Relaxed surfaces of PbLa6P4O20 (P-1)

Miller indices refer to the conventional cell with roughly a = 7.2 Å, b = 7.6 Å, c = 9.1 Å, alpha = 105.3°, beta = 95.3°, gamma = 110.9°. A slab's termination, or an adsorbate's site, needn't be the most stable one. Unless it was free, the lattice is the bulk crystal's, which may come from another functional.

A (-211) slab (24 La, 80 O, 16 P and 4 Pb atoms), relaxed in r2SCAN:
124
Lattice="10.2221 0 0 3.7214 12.8031 0 0 0 29.1197" pbc="T T F"
O 9.413 9.361 7.94
O 4.869 6.546 8.523
O 1.782 4.559 8.675
O 3.499 2.306 8.769
O 0.205 0.133 8.865
O 7.612 11.006 8.964
O 6.662 4.197 9.148
O 10.635 6.73 9.082
P 8.958 10.264 9.061
O 3.746 8.709 9.218
O 10.038 11.404 9.238
O 8.679 2.544 9.278
La 4.176 4.446 9.443
La 8.304 0.08 9.529
Pb 8.163 7.093 9.466
P 4.889 7.702 9.516
O 6.165 8.563 9.469
La 11.656 8.951 9.579
La 4.442 0.546 9.724
La 1.196 2.185 9.662
P 11.363 5.52 9.696
La 5.066 11.042 9.724
P 7.428 3.15 9.941
O 6.46 1.924 10.201
O 9.026 9.33 10.334
O 12.871 10.921 10.392
O 2.375 0.184 10.541
O 2.322 6.106 10.515
O 10.432 4.675 10.568
O 4.758 7.099 10.948
O 2.979 3.035 11.251
O 7.75 3.699 11.345
O 8.285 6.754 11.78
O 11.694 8.754 11.812
O 8.672 0.5 11.89
O 10.622 2.109 12.104
O 5.068 0.35 12.168
O 5.014 10.709 12.197
O 10.275 11.094 12.249
O 4.556 4.554 12.318
P 3.282 3.684 12.612
La 12.661 10.858 12.733
La 9.578 4.653 12.844
La 6.262 6.456 12.761
La 2.53 6.959 12.818
La 9.372 8.726 12.827
O 6.714 8.933 12.846
P 9.58 1.29 12.87
Pb 2.569 0.301 13.078
La 6.348 2.519 13.051
O 2.133 4.539 13.134
P 9.473 12.098 13.079
P 5.482 9.708 13.286
O 10.564 6.736 13.522
O 4.27 8.752 13.547
O 3.681 2.579 13.615
O 8.739 2.235 13.73
O 10.256 0.213 13.76
O 7.279 4.647 13.792
O 8.395 11.34 13.859
O 6.72 0.073 13.989
O 11.37 9.467 14.506
O 5.688 10.465 14.613
O 6.617 7.056 15.131
O 6.057 2.481 15.327
O 8.663 8.592 15.261
O 4.597 4.894 15.39
O 3.08 6.915 15.36
O 9.656 4.55 15.504
O 2.773 0.393 15.598
O 12.788 11.18 15.573
P 11.576 10.224 15.833
O 0.981 2.59 15.985
Pb 10.768 6.828 16.042
P 7.586 7.834 16.04
La 6.989 4.61 16.069
P 3.757 5.839 16.25
La 0.585 0.17 16.302
La 3.759 2.476 16.276
O 10.344 10.999 16.274
La 7.686 11.206 16.292
La 7.074 0.673 16.358
La 4.397 9.074 16.386
P 10.055 3.445 16.508
O 8.781 2.575 16.802
O 6.784 8.838 16.871
O 12.044 9.223 16.923
O 2.715 5.02 17.015
O 8.269 6.779 16.951
O 4.665 6.629 17.229
O 5.052 0.375 17.34
O 5.364 11.178 17.307
O 5.587 3.43 17.774
O 10.358 4.094 17.869
O 8.579 0.03 18.171
O 0.793 1.023 18.604
O 2.904 2.454 18.552
O 10.961 6.945 18.579
O 4.187 9.011 18.728
O 8.033 10.602 18.785
O 6.877 5.205 18.918
P 5.908 3.979 19.179
P 1.974 1.609 19.424
La 8.895 6.583 19.396
La 11.992 8.89 19.395
La 1.918 4.944 19.457
La 5.403 10.981 19.541
La 5.032 7.049 19.591
P 12.169 12.23 19.604
Pb 5.174 0.036 19.654
La 9.161 2.683 19.677
O 10.893 11.369 19.65
O 4.658 4.585 19.842
O 7.021 8.528 19.882
O 13.313 11.223 19.901
O 2.702 0.399 20.038
O 6.675 2.932 19.972
P 8.1 9.668 20.059
O 9.447 8.926 20.156
O 2.909 6.996 20.255
O 1.333 2.57 20.444
O 9.838 4.823 20.351
O 8.467 0.583 20.596
O 7.645 10.571 21.18

A (001) slab (24 La, 80 O, 16 P and 4 Pb atoms), relaxed in r2SCAN:
124
Lattice="7.6182 0 0 -2.5256 13.4371 0 0 0 32.8033" pbc="T T F"
Pb 0.206 0.179 8.015
O 3.454 9.722 8.161
O -0.557 11.472 8.523
O 0.784 2.18 8.596
O 4.753 4.68 8.641
La 1.948 11.052 8.833
La -0.511 4.19 9.001
O 3.758 0.99 9.382
O -1.213 7.828 9.405
O 3.371 13.156 9.435
O 0.707 6.232 9.646
La 4.225 8.672 9.877
O 1.124 8.754 9.873
O 5.938 2.198 9.971
P -0.866 11.641 10.01
P 5.107 0.92 10.067
P 4.325 4.969 10.076
P 0.121 7.597 10.079
O -1.567 13.045 10.173
O 3.595 6.302 10.286
La 1.908 1.957 10.605
O -1.822 10.608 10.606
O 3.391 3.887 10.689
O 0.458 11.666 10.794
O 5.662 4.99 10.886
O 2.99 10.472 10.872
O 0.509 3.701 10.98
O 4.971 0.631 11.596
O -0.019 7.503 11.653
La 1.707 5.53 11.99
La 4.193 12.091 12.01
La 1.214 9.797 12.338
La 6.238 3.159 12.435
O 0.676 1.062 12.714
O 3.122 7.796 12.728
O -0.722 11.47 13.327
O 4.355 4.776 13.367
O -0.342 4.946 13.368
O 2.229 11.599 13.354
La 5.901 6.764 13.515
O 2.118 3.667 13.607
La 0.866 13.412 13.602
O 4.679 10.365 13.698
O 4.254 2.367 13.92
O -0.777 9.084 13.993
P 0.233 0.936 14.222
P 3.542 3.732 14.165
P 2.763 7.664 14.245
P -1.492 10.453 14.197
O 4.222 13.301 14.231
O 1.682 6.563 14.299
O -0.379 2.288 14.658
O 2.131 8.999 14.708
O 1.44 0.556 15.073
O 4.002 7.302 15.061
La 0.578 4.606 15.643
La 3.136 11.293 15.645
O 3.507 4.055 15.659
O -1.034 6.412 15.687
O -1.497 10.821 15.68
O 1.512 13.091 15.687
Pb 5.201 1.886 16.439
Pb 0.126 8.512 16.365
O 6.361 3.986 17.116
O 1.82 6.342 17.145
O 1.29 10.743 17.116
O 4.298 13.013 17.123
La 4.749 5.792 17.16
La -0.334 12.541 17.159
O 1.325 3.095 17.742
O 3.887 9.841 17.731
O 3.196 1.398 18.096
O 5.706 8.109 18.146
O 3.645 3.834 18.504
P 2.564 2.734 18.558
P 1.785 6.665 18.638
P 5.094 9.461 18.581
O -1.421 10.533 18.572
P 4.294 13.381 18.606
O 6.104 1.313 18.81
O 1.073 8.03 18.883
O 0.648 0.032 19.105
O 3.209 6.73 19.197
La 1.936 10.422 19.201
La -0.574 3.633 19.288
O 5.669 5.451 19.435
O 0.972 5.621 19.436
O 0.573 12.236 19.449
O 3.523 12.364 19.476
O 2.205 2.601 20.075
O 4.651 9.335 20.09
La -0.911 7.238 20.368
La 4.113 0.6 20.466
La 3.62 4.867 20.814
La -1.391 11.743 20.793
O 5.346 2.894 21.15
O 0.356 9.766 21.208
O 4.818 6.696 21.823
O -0.335 5.407 21.917
O -0.189 13.362 21.931
O 2.343 12.169 22.01
O 1.936 6.51 22.114
La 3.419 8.44 22.198
O 4.623 13.226 22.197
O 1.732 4.095 22.517
O 4.369 10.789 22.63
P 5.206 2.8 22.724
P 1.002 5.429 22.728
P 0.22 9.477 22.736
O -0.611 8.199 22.833
P 3.667 12.193 22.793
O 4.203 1.643 22.93
La 1.102 1.725 22.927
O 4.62 4.165 23.157
O 6.54 2.569 23.398
O 1.569 9.407 23.421
O -0.569 10.678 23.369
La 5.838 6.207 23.803
La 0.853 12.782 23.97
O 0.574 5.717 24.162
O 4.543 8.217 24.207
O 3.358 12.363 24.281
O 1.873 0.675 24.642
Pb 5.121 10.218 24.789

A (1-22) slab (24 La, 80 O, 16 P and 4 Pb atoms), relaxed in r2SCAN with the first 52 atoms held:
124
Lattice="10.2011 0 0 1.1355 13.6252 0 0 0 28.0129" pbc="T T F"
O 3.932 12.185 11.731
O 3.894 2.652 11.828
O 8.462 12.729 11.846
O 5.547 7.375 11.958
O 9.219 7.564 11.976
La 9.918 2.861 12.076
La 6.29 11.479 12.246
P 3.993 4.137 12.273
Pb 6.318 1.736 12.426
P 4.273 8.099 12.382
La 2.237 10.766 12.353
La 1.334 6.33 12.499
P 9.498 8.997 12.471
La 7.482 5.618 12.607
P 9.779 12.96 12.579
La 2.718 0.61 12.777
O 4.552 9.533 12.877
O 8.224 9.721 12.895
O 8.742 0.82 13.025
O 5.309 4.367 13.006
O 9.839 4.911 13.122
O 2.828 4.478 13.204
O 5.895 13.58 13.373
O 3.482 7.357 13.47
O 10.464 8.921 13.7
O 9.882 12.129 13.873
O 2.516 12.648 14.14
O 0.799 2.231 14.313
O 7.781 3.795 14.543
O 6.503 11.197 14.64
O 8.435 6.674 14.809
O 1.423 6.241 14.891
O 5.953 6.784 15.007
O 2.52 10.332 14.988
O 3.038 1.431 15.118
O 6.71 1.619 15.136
La 8.545 10.541 15.236
La 3.781 5.534 15.406
P 2.619 11.817 15.434
P 1.764 2.155 15.542
La 9.929 4.822 15.514
P 6.989 3.052 15.631
Pb 4.944 9.416 15.587
La 9.026 0.386 15.66
P 7.27 7.015 15.74
La 6.108 13.298 15.767
La 1.344 8.291 15.937
O 2.043 3.588 16.037
O 5.715 3.776 16.055
O 7.368 8.5 16.185
O 3.936 12.048 16.167
O 8.466 12.592 16.282
O 5.169 10.772 7.794
O 1.552 2.192 8.321
O 4.452 0.753 8.371
O 10.255 10.119 8.381
O 5.418 4.446 8.636
O 2.212 5.103 8.565
O 4.131 8.633 8.571
O 6.547 8.618 8.639
O 9.79 5.1 8.683
P 5.362 9.607 8.754
O 7.97 13.309 8.752
O 1.721 13.547 8.824
La 1.788 8.941 9.086
La 3.613 3.088 9.186
La 7.623 3.77 9.198
P 5.65 0.447 9.311
P 0.734 1.385 9.313
La 4.034 12.348 9.343
P 0.941 5.298 9.389
Pb 8.649 7.597 9.386
La 10.066 12.007 9.367
La 5.06 6.543 9.562
O 9.556 1.993 9.657
O 6.099 1.846 9.861
O 0.935 6.78 9.935
O 2.235 10.939 9.941
O 7.287 5.999 10.128
O 5.382 10.259 10.161
O 6.1 13.283 10.473
O 1.558 1.354 10.661
O 1.019 4.425 10.677
O 3.871 4.979 10.991
O 3.228 8.172 11.214
O 10.269 9.73 11.347
O 7.861 3.594 11.452
O 10.956 12.638 11.651
O 1.442 12.139 16.362
O 3.401 7.557 16.561
O 0.994 1.422 16.666
O 8.034 2.98 16.798
O 7.391 6.172 17.022
O 10.243 6.726 17.336
O 9.704 9.798 17.352
O 6.298 11.494 17.54
O 5.88 0.893 17.852
O 3.975 5.153 17.885
O 9.027 0.213 18.072
O 10.328 4.372 18.077
O 5.163 9.306 18.151
O 1.707 9.159 18.356
La 6.203 4.609 18.45
Pb 2.614 3.555 18.627
P 10.322 5.853 18.624
La 2.332 12.77 18.646
P 10.528 9.767 18.7
P 5.613 10.705 18.702
La 8.364 12.429 18.67
La 3.639 7.382 18.815
La 7.65 8.063 18.827
La 9.475 2.211 18.927
O 10.677 11.23 19.189
P 5.9 1.544 19.259
O 1.473 6.052 19.33
O 4.428 11.468 19.261
O 4.716 2.534 19.374
O 7.131 2.519 19.442
O 9.051 6.048 19.448
O 5.845 6.706 19.377
O 1.007 1.033 19.632
O 6.811 10.399 19.642
O 9.71 8.96 19.692
O 6.093 0.38 20.219

A (-111) slab (18 La, 60 O, 12 P and 3 Pb atoms), relaxed in r2SCAN:
93
Lattice="8.418 0 0 0.9027 11.0131 0 0 0 30.5116" pbc="T T F"
O 3.255 1.306 7.763
O 6.49 8.735 8.214
O 0.908 1.772 8.691
La 5.573 10.648 8.804
P 2.433 1.825 8.926
O 6.083 1.541 9.275
O 2.727 3.304 9.308
La 5.983 7.022 9.31
La 8.65 4.066 9.421
O 4.116 8.701 9.577
O 8.057 6.226 9.689
O 5.984 4.028 9.818
O 2.736 0.876 10.149
P 6.115 2.587 10.382
O 1.712 8.456 10.37
Pb 0.163 0.175 10.562
P 3.183 8.352 10.743
O 7.55 2.496 11.029
O 6.316 10.479 11.139
O 3.476 6.884 11.215
O 1.246 4.595 11.322
O 5.044 2.375 11.461
La 3.563 4.33 11.46
O 6.537 7.976 11.515
La 8.856 6.849 11.781
O 3.47 9.272 11.953
P 6.795 9.389 12.104
O 8.316 9.472 12.36
O 7.189 5.099 12.508
La 3.479 0.652 12.637
O 1.002 0.828 12.601
O 2.804 2.931 13.097
La 0.401 3.185 13.236
O 4.832 5.397 13.4
O 6.043 9.589 13.424
P 6.351 5.421 13.746
O 1.367 5.533 13.86
La 4.277 7.958 13.931
O 6.641 6.854 14.234
O 7.185 1.383 14.349
La 1.232 10.444 14.279
O 1.305 7.916 14.474
O 3.498 10.238 14.475
O 6.647 4.371 14.823
O 4.703 1.251 14.902
P 1.508 6.477 15.065
Pb 3.828 3.811 15.256
P 6.148 1.145 15.447
O 2.953 6.37 15.609
O 1.009 3.251 15.688
O 5.061 8.396 16.037
O 7.253 10.718 16.038
O 8.889 6.238 16.162
La 7.327 8.19 16.232
O 1.015 0.768 16.278
La 4.282 10.677 16.58
O 6.289 2.088 16.651
P 1.305 2.201 16.766
O 2.824 2.225 17.112
O 2.516 9.046 17.088
La 7.255 4.437 17.276
O 4.852 4.691 17.414
O 6.654 6.794 17.91
La 4.177 6.97 17.874
O 0.467 2.523 18.003
O 8.661 9.163 18.151
P 1.763 9.245 18.407
O 5.089 9.363 18.559
La 7.218 0.772 18.731
O 2.022 10.658 18.997
La 4.093 3.292 19.051
O 2.612 5.247 19.05
O 6.41 3.027 19.189
O 4.18 0.737 19.296
O 2.243 8.156 19.373
O 8.524 5.125 19.483
P 5.376 10.283 19.769
Pb 7.493 7.447 19.949
P 1.541 5.035 20.13
O 6.846 10.179 20.141
O 4.92 6.746 20.363
O 1.672 3.594 20.694
O 8.017 1.395 20.823
O 4.442 9.933 20.934
La 7.424 3.555 21.091
La 1.673 0.6 21.202
O 4.929 4.317 21.204
O 1.573 6.081 21.237
P 5.223 5.797 21.586
La 2.986 7.987 21.708
O 6.748 5.85 21.821
O 2.068 9.899 22.298
O 4.401 6.316 22.749

A (-211) slab (36 La, 120 O, 24 P and 6 Pb atoms), relaxed in r2SCAN with the first 60 atoms held:
186
Lattice="10.2221 0 0 3.7214 12.8031 0 0 0 35.832" pbc="T T F"
O 6.637 7.032 15.17
O 6.11 2.504 15.324
O 8.681 8.546 15.284
O 2.702 0.401 15.423
O 3.111 6.903 15.458
O 9.59 4.469 15.563
O 4.549 4.834 15.572
O 12.672 11.317 15.708
P 11.521 10.274 15.904
La 0.6 0.213 16.131
O 1.088 2.666 16.096
La 6.969 4.608 16.079
P 7.597 7.824 16.077
La 3.766 2.419 16.229
Pb 10.791 6.838 16.238
La 7.594 11.257 16.246
La 7.038 0.66 16.345
P 3.762 5.852 16.399
La 4.391 9.068 16.397
O 10.272 11.01 16.38
P 10.061 3.402 16.572
O 8.91 2.359 16.768
O 6.81 8.842 16.904
O 11.991 9.207 16.912
O 8.249 6.773 17.018
O 4.937 0.472 17.052
O 2.679 5.13 17.192
O 5.25 11.172 17.152
O 4.723 6.644 17.306
O 5.649 3.346 17.889
O 10.234 4.074 17.944
O 0.938 0.776 18.526
O 2.982 2.29 18.64
O 4.133 9.051 18.68
O 7.634 0.647 18.814
O 10.946 6.948 18.78
O 7.613 11.016 18.92
O 12.794 11.381 18.928
O 6.973 5.061 19.064
P 5.822 4.018 19.26
P 1.899 1.568 19.433
La 4.992 11.155 19.435
La 8.844 6.76 19.487
O 9.332 9.213 19.452
Pb 5.092 0.582 19.594
La 1.895 5.001 19.603
La 12.011 8.966 19.586
O 4.573 4.754 19.737
La 5.061 7.207 19.701
La 8.914 2.812 19.754
P 12.007 12.399 19.755
P 8.084 9.949 19.928
O 6.933 8.906 20.124
O 1.111 2.586 20.26
O 6.293 2.951 20.269
O 2.55 0.517 20.374
O 2.959 7.019 20.409
O 9.773 4.916 20.508
O 10.924 11.677 20.548
O 9.246 0.388 20.662
O 9.449 9.316 7.971
O 4.728 6.56 8.276
O 1.824 4.576 8.73
O 0.232 0.107 8.825
O 3.535 2.326 8.753
O 7.647 10.989 8.961
O 6.703 4.201 9.112
O 10.67 6.726 9.13
P 8.989 10.24 9.074
O 6.206 8.526 9.151
O 10.069 11.383 9.232
O 8.72 2.553 9.277
P 4.96 7.644 9.324
O 3.794 8.671 9.331
La 4.23 4.505 9.42
La 8.334 0.074 9.48
Pb 8.218 7.079 9.505
La 1.247 2.19 9.622
La 11.693 8.922 9.622
La 4.486 0.551 9.662
La 5.091 11.011 9.667
P 11.413 5.531 9.759
P 7.459 3.158 9.922
O 6.49 1.931 10.172
O 9.039 9.321 10.361
O 12.881 10.914 10.375
O 2.412 0.177 10.463
O 10.487 4.69 10.637
O 2.372 6.139 10.568
O 5.072 6.884 10.687
O 3.026 3.047 11.248
O 7.756 3.718 11.331
O 8.627 0.51 11.84
O 8.352 6.744 11.85
O 11.707 8.739 11.865
O 10.65 2.047 12.027
O 5.064 0.342 12.128
O 5.029 10.672 12.135
O 10.28 11.097 12.227
O 4.528 4.618 12.377
P 3.291 3.688 12.619
La 6.282 6.46 12.746
La 12.653 10.856 12.708
P 9.581 1.271 12.793
O 6.749 8.923 12.797
Pb 2.578 0.312 12.933
La 9.581 4.67 12.893
La 2.498 6.92 12.927
La 9.396 8.732 12.879
La 6.375 2.515 13.032
P 9.466 12.095 13.051
O 2.107 4.488 13.155
P 5.494 9.67 13.224
O 4.312 8.665 13.441
O 3.723 2.576 13.603
O 10.593 6.733 13.635
O 10.24 0.165 13.664
O 8.787 2.235 13.675
O 7.268 4.643 13.8
O 8.394 11.328 13.829
O 6.696 0.084 13.967
O 11.348 9.595 14.524
O 5.656 10.417 14.558
O 3.726 9.806 21.274
O 8.256 10.628 21.308
O 9.186 7.336 21.865
O 8.615 2.777 22.032
O 11.21 8.895 22.003
O 5.29 0.687 22.197
O 1.937 4.844 22.229
O 7.096 5.185 22.157
O 5.643 7.255 22.168
O 5.07 11.557 22.391
P 3.889 10.553 22.608
O 3.554 2.931 22.677
La 9.508 4.904 22.8
P 10.138 8.128 22.781
La 3.163 0.5 22.905
La 6.302 2.75 22.939
Pb 3.082 7.108 22.899
P 6.302 6.149 23.039
O 12.855 11.3 23.035
La 10.209 11.491 22.953
La 9.601 0.96 23.086
La 6.951 9.366 23.124
P 2.369 3.732 23.213
O 1.133 2.801 23.455
O 9.324 9.126 23.605
O 10.819 7.078 23.704
O 4.353 9.551 23.697
O 5.233 5.373 23.805
O 7.531 0.676 23.982
O 7.256 6.91 23.992
O 7.897 11.483 23.967
O 8.127 3.702 24.501
O 2.635 4.373 24.584
O 0.589 0.536 25.145
O 5.395 2.73 25.195
O 3.289 1.28 25.264
O 3.249 7.243 25.369
O 6.723 9.309 25.457
O 10.565 10.902 25.471
O 9.393 5.489 25.66
P 8.423 4.261 25.91
P 4.47 1.889 26.073
La 4.413 5.23 26.21
La 11.397 6.869 26.17
La 4.291 9.212 26.165
La 7.911 11.301 26.211
Pb 7.665 0.341 26.327
La 1.43 2.915 26.412
La 7.549 7.346 26.352
O 5.588 11.552 26.501
P 4.422 12.579 26.508
O 7.163 4.866 26.555
O 9.535 8.84 26.6
O 5.213 0.694 26.702
O 9.179 3.219 26.721
O 13.398 11.697 26.682
P 10.616 9.983 26.758
O 11.958 9.234 26.871
O 5.429 7.313 27.007
O 3.836 2.844 27.102
O 2.126 5.094 27.079
O 0.933 0.859 27.556
O 10.156 10.907 27.861
